Relaxed structures from a DFT study of chd adsorbed on Rh(111) precovered with 1.9 acac per nm²

They can include metastable forms and reference structures, such as a clean host or a free molecule. Learned potentials proposed many of the starting structures, and made any amorphous part.

A slab (C15H21O6Rh100), relaxed in rev-vdW-DF2 with the first 50 atoms held:
142
Lattice="13.4753 0 0 -6.7377 11.67 0 0 0 27.5" pbc="T T F"
Rh 0 1.556 6
Rh 2.695 1.556 6
Rh 5.39 1.556 6
Rh 8.085 1.556 6
Rh 10.78 1.556 6
Rh -1.347 3.89 6
Rh 1.348 3.89 6
Rh 4.043 3.89 6
Rh 6.738 3.89 6
Rh 9.433 3.89 6
Rh -2.695 6.224 6
Rh 0 6.224 6
Rh 2.695 6.224 6
Rh 5.39 6.224 6
Rh 8.085 6.224 6
Rh -4.043 8.558 6
Rh -1.347 8.558 6
Rh 1.348 8.558 6
Rh 4.043 8.558 6
Rh 6.738 8.558 6
Rh -5.39 10.892 6
Rh -2.695 10.892 6
Rh 0 10.892 6
Rh 2.695 10.892 6
Rh 5.39 10.892 6
Rh 1.348 0.778 8.2
Rh 4.043 0.778 8.2
Rh 6.738 0.778 8.2
Rh 9.433 0.778 8.2
Rh 12.128 0.778 8.2
Rh 0 3.112 8.2
Rh 2.695 3.112 8.2
Rh 5.39 3.112 8.2
Rh 8.085 3.112 8.2
Rh 10.78 3.112 8.2
Rh -1.347 5.446 8.2
Rh 1.348 5.446 8.2
Rh 4.043 5.446 8.2
Rh 6.738 5.446 8.2
Rh 9.433 5.446 8.2
Rh -2.695 7.78 8.2
Rh 0 7.78 8.2
Rh 2.695 7.78 8.2
Rh 5.39 7.78 8.2
Rh 8.085 7.78 8.2
Rh -4.043 10.114 8.2
Rh -1.347 10.114 8.2
Rh 1.348 10.114 8.2
Rh 4.043 10.114 8.2
Rh 6.738 10.114 8.2
Rh 1.356 2.337 10.349
Rh 9.429 2.328 10.345
Rh 12.128 2.326 10.348
Rh -0.006 4.672 10.347
Rh 8.081 4.663 10.349
Rh 1.347 7.008 10.347
Rh 6.739 7.001 10.342
Rh -5.383 9.332 10.349
Rh -4.034 11.668 10.346
Rh 5.387 0.008 10.427
Rh 4.054 2.339 10.375
Rh 6.733 2.327 10.359
Rh 2.708 4.697 10.427
Rh 5.371 4.66 10.361
Rh 10.749 4.665 10.427
Rh -4.024 6.99 10.362
Rh -1.357 7.007 10.378
Rh 4.043 7.01 10.35
Rh -2.685 9.334 10.357
Rh -0.005 9.331 10.427
Rh 2.693 9.343 10.357
Rh 5.393 9.358 10.364
Rh -6.72 11.645 10.427
Rh 1.356 11.667 10.426
Rh 4.044 11.658 10.376
Rh 8.14 1.53 12.543
Rh 0.01 1.583 12.523
Rh 2.67 1.589 12.502
Rh 10.82 1.563 12.501
Rh -1.333 3.87 12.522
Rh 1.32 3.888 12.524
Rh 6.734 3.928 12.54
Rh -0.019 6.185 12.499
Rh 5.411 6.231 12.501
Rh 8.071 6.242 12.503
Rh -4.072 8.538 12.538
Rh 1.293 8.523 12.55
Rh 4.073 8.545 12.537
Rh 6.731 8.536 12.5
Rh -0.002 10.891 12.534
Rh -2.698 10.954 12.548
Rh 4.043 3.927 12.589
Rh 9.414 3.853 12.601
Rh -2.73 6.204 12.596
Rh 2.672 6.253 12.601
Rh -5.353 10.897 12.602
Rh 5.423 10.876 12.59
Rh 5.403 1.589 12.718
Rh -1.383 8.553 12.719
Rh 2.714 10.864 12.721
O 8.411 2.779 14.261
O 2.242 7.66 14.257
O -3.921 10.567 14.258
C 7.144 3.302 14.491
C 3.329 8.496 14.49
C -3.738 9.208 14.49
O 4.193 3.64 14.618
O -2.553 6.487 14.621
O 5.094 10.885 14.617
C 6.131 2.211 14.663
C -2.287 8.88 14.664
C 2.889 9.918 14.663
C 4.734 2.468 14.865
C -1.808 7.543 14.864
C 3.808 11.002 14.862
H 6.524 1.3 15.138
H -1.696 9.676 15.139
H 1.904 10.032 15.138
H 7.904 5.186 15.219
H 4.58 6.895 15.217
H 7.725 8.924 15.218
H 2.879 1.441 15.271
H 10.579 1.453 15.265
H 0.013 6.454 15.266
C 7.15 4.433 15.497
C 4.304 7.924 15.496
C -4.721 8.648 15.496
H 6.161 4.905 15.557
H 8.841 7.555 15.555
H 5.207 8.545 15.557
C 10.149 0.529 15.684
C 3.896 1.527 15.688
C -0.572 7.288 15.685
H 4.336 0.525 15.758
H 9.061 0.645 15.756
H 0.072 8.172 15.758
H 7.417 4.029 16.492
H 3.821 7.894 16.491
H -4.505 9.08 16.491
H 10.571 0.398 16.696
H 3.801 1.958 16.7
H -0.897 6.986 16.697

A slab (C15H21O6Rh100), relaxed in rev-vdW-DF2 with the first 50 atoms held:
142
Lattice="13.4753 0 0 -6.7377 11.67 0 0 0 27.5" pbc="T T F"
Rh 0 1.556 6
Rh 2.695 1.556 6
Rh 5.39 1.556 6
Rh 8.085 1.556 6
Rh 10.78 1.556 6
Rh -1.347 3.89 6
Rh 1.348 3.89 6
Rh 4.043 3.89 6
Rh 6.738 3.89 6
Rh 9.433 3.89 6
Rh -2.695 6.224 6
Rh 0 6.224 6
Rh 2.695 6.224 6
Rh 5.39 6.224 6
Rh 8.085 6.224 6
Rh -4.043 8.558 6
Rh -1.347 8.558 6
Rh 1.348 8.558 6
Rh 4.043 8.558 6
Rh 6.738 8.558 6
Rh -5.39 10.892 6
Rh -2.695 10.892 6
Rh 0 10.892 6
Rh 2.695 10.892 6
Rh 5.39 10.892 6
Rh 1.348 0.778 8.2
Rh 4.043 0.778 8.2
Rh 6.738 0.778 8.2
Rh 9.433 0.778 8.2
Rh 12.128 0.778 8.2
Rh 0 3.112 8.2
Rh 2.695 3.112 8.2
Rh 5.39 3.112 8.2
Rh 8.085 3.112 8.2
Rh 10.78 3.112 8.2
Rh -1.347 5.446 8.2
Rh 1.348 5.446 8.2
Rh 4.043 5.446 8.2
Rh 6.738 5.446 8.2
Rh 9.433 5.446 8.2
Rh -2.695 7.78 8.2
Rh 0 7.78 8.2
Rh 2.695 7.78 8.2
Rh 5.39 7.78 8.2
Rh 8.085 7.78 8.2
Rh -4.043 10.114 8.2
Rh -1.347 10.114 8.2
Rh 1.348 10.114 8.2
Rh 4.043 10.114 8.2
Rh 6.738 10.114 8.2
Rh 1.352 2.333 10.347
Rh 9.429 2.34 10.35
Rh -0.008 4.667 10.346
Rh 1.346 7.001 10.347
Rh 6.737 7.002 10.343
Rh -5.38 9.335 10.35
Rh -4.034 11.666 10.345
Rh 5.404 0.018 10.39
Rh 8.107 0.005 10.423
Rh 4.053 2.337 10.369
Rh 6.738 2.333 10.358
Rh 12.12 2.334 10.351
Rh 2.704 4.689 10.429
Rh 5.37 4.657 10.368
Rh 8.081 4.685 10.386
Rh 10.746 4.682 10.443
Rh -4.036 7.005 10.355
Rh -1.36 6.999 10.372
Rh 4.045 7.005 10.351
Rh -2.666 9.329 10.363
Rh 0.011 9.333 10.413
Rh 2.702 9.34 10.355
Rh 5.419 9.34 10.404
Rh 4.043 11.658 10.375
Rh 6.723 11.658 10.382
Rh 2.666 1.537 12.503
Rh 8.138 1.531 12.547
Rh 0.004 1.567 12.524
Rh 10.816 1.562 12.507
Rh -1.339 3.868 12.528
Rh 1.317 3.869 12.52
Rh 6.71 3.896 12.547
Rh -0.022 6.172 12.495
Rh 5.368 6.206 12.499
Rh 8.034 6.214 12.527
Rh 1.296 8.516 12.545
Rh 4.055 8.534 12.533
Rh -4.033 8.594 12.546
Rh -5.375 10.908 12.507
Rh -2.708 10.9 12.519
Rh 0.005 10.899 12.524
Rh 4.026 3.894 12.6
Rh 9.412 3.862 12.603
Rh 2.664 6.24 12.603
Rh 6.757 8.526 12.581
Rh -1.363 8.581 12.59
Rh 5.419 10.872 12.592
Rh 5.381 1.551 12.7
Rh -2.707 6.23 12.706
Rh 2.711 10.862 12.72
O 8.371 2.775 14.281
O 7.772 7.419 14.268
O 2.221 7.642 14.258
C 7.083 3.244 14.509
C -4.432 7.931 14.496
C 3.31 8.477 14.489
C 6.11 2.115 14.645
O 4.123 3.484 14.612
O -1.474 8.249 14.609
O 5.077 10.869 14.612
C -3.424 6.834 14.659
C 2.871 9.897 14.662
C 4.699 2.316 14.821
C -2.02 7.072 14.833
C 3.786 10.985 14.852
H 6.528 1.207 15.103
H 9.665 5.919 15.126
H 1.881 10.007 15.128
H 2.866 1.243 15.214
H -0.15 6.06 15.211
H 4.571 6.873 15.194
H -5.164 9.828 15.231
H 10.56 1.435 15.254
H 7.644 5.187 15.302
C 4.3 7.902 15.479
H 5.209 8.515 15.525
C -4.422 9.061 15.504
H 4.354 0.327 15.625
C 3.89 1.322 15.617
C 7.002 4.335 15.554
H 5.968 4.692 15.648
H -1.605 5.09 15.627
C -1.175 6.1 15.617
H -3.425 9.517 15.563
C 10.126 0.512 15.672
H 9.038 0.632 15.738
H 7.324 3.918 16.527
H 3.831 7.87 16.481
H -4.691 8.658 16.499
H 10.544 0.38 16.686
H 3.81 1.693 16.654
H -1.099 6.472 16.655

A slab (C15H21O6Rh100), relaxed in rev-vdW-DF2 with the first 50 atoms held:
142
Lattice="13.4753 0 0 -6.7377 11.67 0 0 0 27.5" pbc="T T F"
Rh 0 1.556 6
Rh 2.695 1.556 6
Rh 5.39 1.556 6
Rh 8.085 1.556 6
Rh 10.78 1.556 6
Rh -1.347 3.89 6
Rh 1.348 3.89 6
Rh 4.043 3.89 6
Rh 6.738 3.89 6
Rh 9.433 3.89 6
Rh -2.695 6.224 6
Rh 0 6.224 6
Rh 2.695 6.224 6
Rh 5.39 6.224 6
Rh 8.085 6.224 6
Rh -4.043 8.558 6
Rh -1.347 8.558 6
Rh 1.348 8.558 6
Rh 4.043 8.558 6
Rh 6.738 8.558 6
Rh -5.39 10.892 6
Rh -2.695 10.892 6
Rh 0 10.892 6
Rh 2.695 10.892 6
Rh 5.39 10.892 6
Rh 1.348 0.778 8.2
Rh 4.043 0.778 8.2
Rh 6.738 0.778 8.2
Rh 9.433 0.778 8.2
Rh 12.128 0.778 8.2
Rh 0 3.112 8.2
Rh 2.695 3.112 8.2
Rh 5.39 3.112 8.2
Rh 8.085 3.112 8.2
Rh 10.78 3.112 8.2
Rh -1.347 5.446 8.2
Rh 1.348 5.446 8.2
Rh 4.043 5.446 8.2
Rh 6.738 5.446 8.2
Rh 9.433 5.446 8.2
Rh -2.695 7.78 8.2
Rh 0 7.78 8.2
Rh 2.695 7.78 8.2
Rh 5.39 7.78 8.2
Rh 8.085 7.78 8.2
Rh -4.043 10.114 8.2
Rh -1.347 10.114 8.2
Rh 1.348 10.114 8.2
Rh 4.043 10.114 8.2
Rh 6.738 10.114 8.2
Rh 2.692 0 10.349
Rh 8.08 0.003 10.347
Rh -1.346 2.332 10.347
Rh 5.388 4.669 10.346
Rh -5.384 9.335 10.347
Rh 10.777 0.001 10.35
Rh 4.017 2.319 10.386
Rh 1.361 2.353 10.426
Rh 6.73 2.352 10.382
Rh 9.431 2.365 10.385
Rh -2.701 4.679 10.37
Rh -0.002 4.673 10.352
Rh 2.697 4.671 10.351
Rh 8.091 4.676 10.355
Rh -4.02 7.006 10.38
Rh -1.34 7.013 10.45
Rh 1.351 7.002 10.358
Rh 4.069 7.006 10.407
Rh 6.745 7.005 10.353
Rh -2.685 9.326 10.352
Rh 0.012 9.311 10.413
Rh 2.692 9.323 10.375
Rh 5.373 9.326 10.382
Rh -6.724 11.662 10.361
Rh -1.361 11.658 10.365
Rh 5.396 1.546 12.516
Rh 10.77 1.541 12.52
Rh -0.043 1.55 12.518
Rh 8.08 1.556 12.521
Rh -1.377 3.841 12.495
Rh 6.677 3.849 12.543
Rh 4.014 3.862 12.507
Rh -0.049 6.175 12.547
Rh 2.704 6.2 12.537
Rh -4.084 8.54 12.52
Rh 6.73 8.579 12.504
Rh 0.04 10.922 12.506
Rh 2.699 10.922 12.514
Rh 5.38 10.903 12.521
Rh 2.677 1.546 12.627
Rh 1.32 3.904 12.608
Rh -2.719 6.232 12.586
Rh 5.4 6.181 12.583
Rh 8.075 6.25 12.554
Rh 4.06 8.546 12.598
Rh -1.336 8.597 12.622
Rh -5.424 10.911 12.595
Rh -2.651 10.888 12.576
Rh 9.412 3.894 12.707
Rh 1.368 8.546 12.703
O 6.395 5.066 14.265
O 0.87 5.303 14.265
C -3.75 10.275 14.394
C 7.666 5.577 14.498
C 1.946 6.154 14.494
O 2.364 0.952 14.574
O -2.861 5.902 14.6
C 1.487 7.569 14.646
O 3.684 8.572 14.61
H -4.136 9.24 14.565
O -1.603 9.207 14.587
C -2.297 10.345 14.649
C -4.754 11.343 14.635
C 8.672 4.479 14.658
C 10.078 4.718 14.823
C 2.385 8.675 14.825
H 8.275 3.566 15.122
H 0.483 7.684 15.079
H -1.518 3.724 15.198
H 3.24 4.578 15.21
H 6.936 7.469 15.244
H 2.381 10.796 15.221
H -0.694 11.66 15.225
H 0.034 0.086 15.456
C 2.944 5.602 15.488
H 3.838 6.236 15.537
C 7.669 6.695 15.52
H 7.237 10.029 15.533
C -1.717 11.408 15.548
H 4.409 0.648 15.552
H 10.513 2.74 15.619
C 10.933 3.755 15.608
H 8.67 7.138 15.604
C 1.949 9.868 15.634
C -5.868 11.06 15.619
H 0.856 9.951 15.672
H 2.47 5.563 16.487
H 7.379 6.282 16.505
H 11.01 4.128 16.644
H -1.659 10.999 16.573
H -5.483 11.214 16.644
H 2.34 9.748 16.66

A slab (C15H21O6Rh100), relaxed in rev-vdW-DF2 with the first 50 atoms held:
142
Lattice="13.4753 0 0 -6.7377 11.67 0 0 0 27.5" pbc="T T F"
Rh 0 1.556 6
Rh 2.695 1.556 6
Rh 5.39 1.556 6
Rh 8.085 1.556 6
Rh 10.78 1.556 6
Rh -1.347 3.89 6
Rh 1.348 3.89 6
Rh 4.043 3.89 6
Rh 6.738 3.89 6
Rh 9.433 3.89 6
Rh -2.695 6.224 6
Rh 0 6.224 6
Rh 2.695 6.224 6
Rh 5.39 6.224 6
Rh 8.085 6.224 6
Rh -4.043 8.558 6
Rh -1.347 8.558 6
Rh 1.348 8.558 6
Rh 4.043 8.558 6
Rh 6.738 8.558 6
Rh -5.39 10.892 6
Rh -2.695 10.892 6
Rh 0 10.892 6
Rh 2.695 10.892 6
Rh 5.39 10.892 6
Rh 1.348 0.778 8.2
Rh 4.043 0.778 8.2
Rh 6.738 0.778 8.2
Rh 9.433 0.778 8.2
Rh 12.128 0.778 8.2
Rh 0 3.112 8.2
Rh 2.695 3.112 8.2
Rh 5.39 3.112 8.2
Rh 8.085 3.112 8.2
Rh 10.78 3.112 8.2
Rh -1.347 5.446 8.2
Rh 1.348 5.446 8.2
Rh 4.043 5.446 8.2
Rh 6.738 5.446 8.2
Rh 9.433 5.446 8.2
Rh -2.695 7.78 8.2
Rh 0 7.78 8.2
Rh 2.695 7.78 8.2
Rh 5.39 7.78 8.2
Rh 8.085 7.78 8.2
Rh -4.043 10.114 8.2
Rh -1.347 10.114 8.2
Rh 1.348 10.114 8.2
Rh 4.043 10.114 8.2
Rh 6.738 10.114 8.2
Rh 2.699 0.001 10.349
Rh 0.001 4.668 10.349
Rh 1.357 6.997 10.349
Rh 6.743 6.997 10.35
Rh -5.386 9.335 10.349
Rh 2.696 9.336 10.345
Rh 0.026 0.006 10.411
Rh 5.373 0.003 10.407
Rh 10.791 0 10.359
Rh 1.336 2.329 10.379
Rh 4.046 2.342 10.367
Rh 6.73 2.315 10.368
Rh 9.456 2.322 10.381
Rh 12.127 2.326 10.367
Rh -2.696 4.68 10.382
Rh 2.722 4.657 10.384
Rh 5.393 4.668 10.36
Rh 8.084 4.654 10.354
Rh -1.358 7.005 10.368
Rh 4.062 7.025 10.428
Rh 9.424 6.972 10.409
Rh -2.696 9.328 10.353
Rh -0.026 9.323 10.383
Rh 5.398 9.347 10.355
Rh 1.357 11.653 10.384
Rh 2.681 1.592 12.498
Rh 8.095 1.558 12.514
Rh -1.34 3.911 12.507
Rh 1.346 3.914 12.519
Rh 9.433 3.877 12.511
Rh 0.021 6.212 12.502
Rh 2.686 6.226 12.523
Rh -4.059 8.549 12.536
Rh 1.319 8.532 12.509
Rh 6.738 8.586 12.493
Rh -0.01 10.885 12.517
Rh -2.701 10.95 12.546
Rh 0.007 1.57 12.594
Rh 5.411 1.565 12.592
Rh 6.757 3.876 12.551
Rh -2.716 6.212 12.602
Rh 8.047 6.218 12.592
Rh 5.385 6.311 12.56
Rh 4.007 8.595 12.608
Rh -5.36 10.888 12.595
Rh 2.626 10.864 12.551
Rh 5.41 10.886 12.556
Rh 10.779 1.556 12.703
Rh 4.053 3.905 12.707
Rh -1.356 8.554 12.7
O 6.58 5.915 14.276
O 3.542 10.044 14.267
O -3.912 10.55 14.272
C 6.378 4.56 14.501
C -3.68 9.2 14.497
C 4.62 10.891 14.505
O -0.358 1.618 14.613
O 5.159 1.85 14.604
O -2.414 6.509 14.613
C -2.22 8.917 14.648
C 10.911 0.641 14.653
C 4.922 4.248 14.657
C 11.822 1.738 14.829
C 4.41 2.916 14.817
C -1.686 7.595 14.813
H 9.92 0.755 15.115
H 4.334 5.055 15.115
H -1.644 9.738 15.097
H 2.58 1.816 15.167
H -1.667 3.88 15.169
H 0.159 6.54 15.19
H 7.809 8.71 15.195
H 8.374 4.273 15.255
H 5.775 9.283 15.338
H 7.263 2.888 15.549
C 7.344 3.983 15.514
C -4.622 8.569 15.498
C 5.568 10.342 15.546
C 3.135 2.672 15.587
C 11.404 2.955 15.615
H 2.482 3.554 15.599
C -0.417 7.386 15.602
H 9.054 7.494 15.588
H 0.219 8.282 15.611
H 6.506 10.912 15.565
H 10.313 3.043 15.69
H 7.109 4.394 16.514
H -4.475 9.053 16.483
H 5.088 10.409 16.541
H 3.405 2.406 16.625
H -1.645 2.866 16.631
H -0.694 7.128 16.64

A slab (C21H29O6Rh100), relaxed in rev-vdW-DF2 with the first 50 atoms held:
156
Lattice="13.4753 0 0 -6.7377 11.67 0 0 0 25" pbc="T T F"
Rh 0 1.556 6
Rh 2.695 1.556 6
Rh 5.39 1.556 6
Rh 8.085 1.556 6
Rh 10.78 1.556 6
Rh -1.347 3.89 6
Rh 1.348 3.89 6
Rh 4.043 3.89 6
Rh 6.738 3.89 6
Rh 9.433 3.89 6
Rh -2.695 6.224 6
Rh 0 6.224 6
Rh 2.695 6.224 6
Rh 5.39 6.224 6
Rh 8.085 6.224 6
Rh -4.043 8.558 6
Rh -1.347 8.558 6
Rh 1.348 8.558 6
Rh 4.043 8.558 6
Rh 6.738 8.558 6
Rh -5.39 10.892 6
Rh -2.695 10.892 6
Rh 0 10.892 6
Rh 2.695 10.892 6
Rh 5.39 10.892 6
Rh 1.348 0.778 8.2
Rh 4.043 0.778 8.2
Rh 6.738 0.778 8.2
Rh 9.433 0.778 8.2
Rh 12.128 0.778 8.2
Rh 0 3.112 8.2
Rh 2.695 3.112 8.2
Rh 5.39 3.112 8.2
Rh 8.085 3.112 8.2
Rh 10.78 3.112 8.2
Rh -1.347 5.446 8.2
Rh 1.348 5.446 8.2
Rh 4.043 5.446 8.2
Rh 6.738 5.446 8.2
Rh 9.433 5.446 8.2
Rh -2.695 7.78 8.2
Rh 0 7.78 8.2
Rh 2.695 7.78 8.2
Rh 5.39 7.78 8.2
Rh 8.085 7.78 8.2
Rh -4.043 10.114 8.2
Rh -1.347 10.114 8.2
Rh 1.348 10.114 8.2
Rh 4.043 10.114 8.2
Rh 6.738 10.114 8.2
Rh 1.349 2.33 10.343
Rh -2.694 4.666 10.35
Rh -0.005 4.672 10.344
Rh 2.697 4.677 10.343
Rh 5.397 4.657 10.348
Rh 6.729 11.668 10.348
Rh 2.695 0.001 10.354
Rh -1.347 2.336 10.389
Rh 4.035 2.337 10.386
Rh 6.746 2.337 10.391
Rh 9.435 2.338 10.381
Rh 8.096 4.641 10.402
Rh -4.025 6.996 10.365
Rh -1.339 7.017 10.351
Rh 1.346 7.012 10.386
Rh 4.043 7.005 10.352
Rh 6.728 6.994 10.365
Rh -5.392 9.349 10.368
Rh -0.006 9.345 10.405
Rh 5.361 9.339 10.409
Rh -2.674 9.356 10.408
Rh 2.702 9.352 10.419
Rh -1.349 11.664 10.389
Rh 1.352 11.66 10.388
Rh 4.051 11.664 10.394
Rh -0.01 1.596 12.521
Rh 5.373 1.574 12.5
Rh 10.791 1.551 12.504
Rh 1.344 3.891 12.494
Rh 4.008 3.864 12.526
Rh 0.04 6.213 12.518
Rh 8.109 6.243 12.499
Rh 6.741 8.52 12.503
Rh -4.075 8.565 12.504
Rh 1.329 8.571 12.527
Rh 8.08 1.544 12.564
Rh 2.707 1.569 12.593
Rh -1.352 3.865 12.587
Rh 6.75 3.899 12.6
Rh 9.456 3.904 12.619
Rh 2.665 6.229 12.583
Rh 5.452 6.189 12.585
Rh -2.705 6.278 12.588
Rh 4.042 8.504 12.636
Rh -1.369 8.558 12.619
Rh -5.443 10.849 12.588
Rh -2.731 10.909 12.625
Rh -0.035 10.939 12.64
Rh 5.405 10.878 12.606
Rh 2.703 10.877 12.702
C 4.339 5.48 14.33
C 1.295 0.508 14.361
C -1.571 5.58 14.355
H 0.621 1.392 14.519
H 3.921 4.44 14.47
H -0.47 5.728 14.513
C 6.805 0.067 14.635
C 2.728 0.794 14.629
C 7.959 0.998 14.604
O 10.142 3.901 14.576
C -2.028 4.192 14.627
O 6.445 4.358 14.586
C 3.349 6.555 14.611
O 3.764 7.828 14.587
O -1.617 7.974 14.589
H 1.31 8.949 14.617
O 5.983 10.944 14.584
O -3.127 11.46 14.584
C 9.266 0.367 14.691
C 5.768 5.496 14.679
C -2.298 6.831 14.657
C -6.16 10.924 14.658
H 5.848 0.582 14.816
C 2.679 10.627 14.848
H 10.135 1.013 14.875
H 7.853 1.998 15.052
H 3.678 10.269 15.112
C 1.527 9.783 15.343
H -4.113 7.661 15.422
H 7.49 8.931 15.406
H 4.077 2.229 15.525
H 12.058 2.314 15.514
H 7.364 6.676 15.473
H 1.418 6.904 15.544
H 2.349 2.709 15.585
H -0.169 3.599 15.583
H 1.95 5.196 15.559
H 9.485 5.872 15.604
C 2.286 6.24 15.647
C -3.441 6.821 15.635
C -5.589 9.93 15.631
H -4.493 9.922 15.606
H -0.635 9.901 15.566
C 0.24 10.566 15.592
C 3.048 1.862 15.655
C -1.247 3.392 15.65
C 6.303 6.486 15.676
H 5.737 7.425 15.659
H 1.85 9.247 16.252
H -3.028 6.971 16.65
H 7.545 10.205 16.646
H 0.285 11.001 16.613
H 2.964 1.419 16.665
H -1.597 3.673 16.661
H 6.231 6.032 16.681
H 2.718 6.384 16.655

A slab (C21H29O6Rh100), relaxed in rev-vdW-DF2 with the first 50 atoms held:
156
Lattice="13.4753 0 0 -6.7377 11.67 0 0 0 25" pbc="T T F"
Rh 0 1.556 6
Rh 2.695 1.556 6
Rh 5.39 1.556 6
Rh 8.085 1.556 6
Rh 10.78 1.556 6
Rh -1.347 3.89 6
Rh 1.348 3.89 6
Rh 4.043 3.89 6
Rh 6.738 3.89 6
Rh 9.433 3.89 6
Rh -2.695 6.224 6
Rh 0 6.224 6
Rh 2.695 6.224 6
Rh 5.39 6.224 6
Rh 8.085 6.224 6
Rh -4.043 8.558 6
Rh -1.347 8.558 6
Rh 1.348 8.558 6
Rh 4.043 8.558 6
Rh 6.738 8.558 6
Rh -5.39 10.892 6
Rh -2.695 10.892 6
Rh 0 10.892 6
Rh 2.695 10.892 6
Rh 5.39 10.892 6
Rh 1.348 0.778 8.2
Rh 4.043 0.778 8.2
Rh 6.738 0.778 8.2
Rh 9.433 0.778 8.2
Rh 12.128 0.778 8.2
Rh 0 3.112 8.2
Rh 2.695 3.112 8.2
Rh 5.39 3.112 8.2
Rh 8.085 3.112 8.2
Rh 10.78 3.112 8.2
Rh -1.347 5.446 8.2
Rh 1.348 5.446 8.2
Rh 4.043 5.446 8.2
Rh 6.738 5.446 8.2
Rh 9.433 5.446 8.2
Rh -2.695 7.78 8.2
Rh 0 7.78 8.2
Rh 2.695 7.78 8.2
Rh 5.39 7.78 8.2
Rh 8.085 7.78 8.2
Rh -4.043 10.114 8.2
Rh -1.347 10.114 8.2
Rh 1.348 10.114 8.2
Rh 4.043 10.114 8.2
Rh 6.738 10.114 8.2
Rh -1.35 7.005 10.341
Rh -1.345 11.667 10.347
Rh 0.004 0.007 10.368
Rh 2.693 0.006 10.357
Rh 8.103 0.003 10.379
Rh 10.779 0.01 10.37
Rh -1.348 2.336 10.431
Rh 1.318 2.341 10.4
Rh 4.036 2.336 10.356
Rh 6.712 2.334 10.442
Rh 9.429 2.33 10.356
Rh 8.059 4.646 10.371
Rh -0.012 4.661 10.358
Rh 2.668 4.654 10.379
Rh 5.385 4.668 10.372
Rh 10.784 4.655 10.351
Rh -4.034 6.993 10.369
Rh 1.34 6.997 10.36
Rh 4.058 6.982 10.374
Rh 6.745 6.991 10.352
Rh -0.015 9.333 10.366
Rh 2.705 9.345 10.365
Rh 5.416 9.324 10.378
Rh -5.38 9.353 10.37
Rh -2.711 9.325 10.45
Rh 4.023 3.911 12.501
Rh 9.446 3.905 12.498
Rh -2.713 6.215 12.506
Rh 2.712 6.238 12.508
Rh 8.104 6.195 12.549
Rh 4.056 8.55 12.504
Rh 1.386 8.563 12.486
Rh 6.746 8.615 12.543
Rh -2.636 10.881 12.529
Rh 0.023 10.888 12.508
Rh 5.381 10.877 12.49
Rh -0.007 1.531 12.605
Rh 5.364 1.535 12.585
Rh 2.694 1.597 12.564
Rh 8.088 1.589 12.589
Rh 10.728 1.554 12.612
Rh -1.347 3.874 12.639
Rh 1.333 3.913 12.611
Rh 6.71 3.898 12.618
Rh 0.031 6.294 12.575
Rh -1.335 8.547 12.604
Rh -4.065 8.552 12.588
Rh 5.398 6.25 12.716
Rh -5.37 10.915 12.656
Rh 2.698 10.854 12.714
O 4.379 0.402 14.257
O 7.999 8.235 14.256
C -1.025 5.691 14.374
C 3.094 0.881 14.496
H -2.118 5.842 14.542
C 7.76 6.881 14.491
H 0.015 10.864 14.48
O 0.058 1.015 14.627
C 9.883 1.271 14.616
O 0.748 4.05 14.581
O 6.34 4.22 14.635
C 6.294 6.642 14.637
C -0.276 6.932 14.648
O -0.934 8.087 14.581
C -4.613 11.42 14.615
C 8.496 1.768 14.663
C -0.555 4.323 14.686
C 3.309 11.503 14.724
C 5.688 5.357 14.826
C 2.193 10.617 14.811
H 8.423 2.841 14.895
C -6.011 11.585 14.882
H 10.681 1.887 15.046
H -4.167 10.506 15.032
H 4.305 11.133 14.972
H 3.66 4.648 15.143
H 5.753 7.489 15.081
H 2.423 9.588 15.101
H 5.943 10.085 15.246
C 0.833 11.123 15.226
H 1.653 7.668 15.253
H 6.52 1.343 15.45
H 3.92 2.609 15.442
H -3.784 6.648 15.415
C 7.544 0.951 15.526
C 3.066 1.934 15.576
H 2.129 2.506 15.56
H 8.616 5.21 15.571
C 4.417 5.276 15.638
H 1.383 5.94 15.628
C 8.658 6.308 15.567
C 0.909 6.926 15.581
H -1.029 2.555 15.828
C -1.246 3.631 15.839
H 11.146 3.817 15.829
H 3.985 6.273 15.8
C 6.767 10.587 15.778
H 7.453 9.811 16.137
H 0.483 10.538 16.096
H 7.864 1.097 16.579
H 3.172 1.438 16.561
H 4.65 4.819 16.615
H 8.32 6.675 16.555
H 0.555 7.219 16.586
H 6.342 11.138 16.633
H -0.838 4.054 16.776
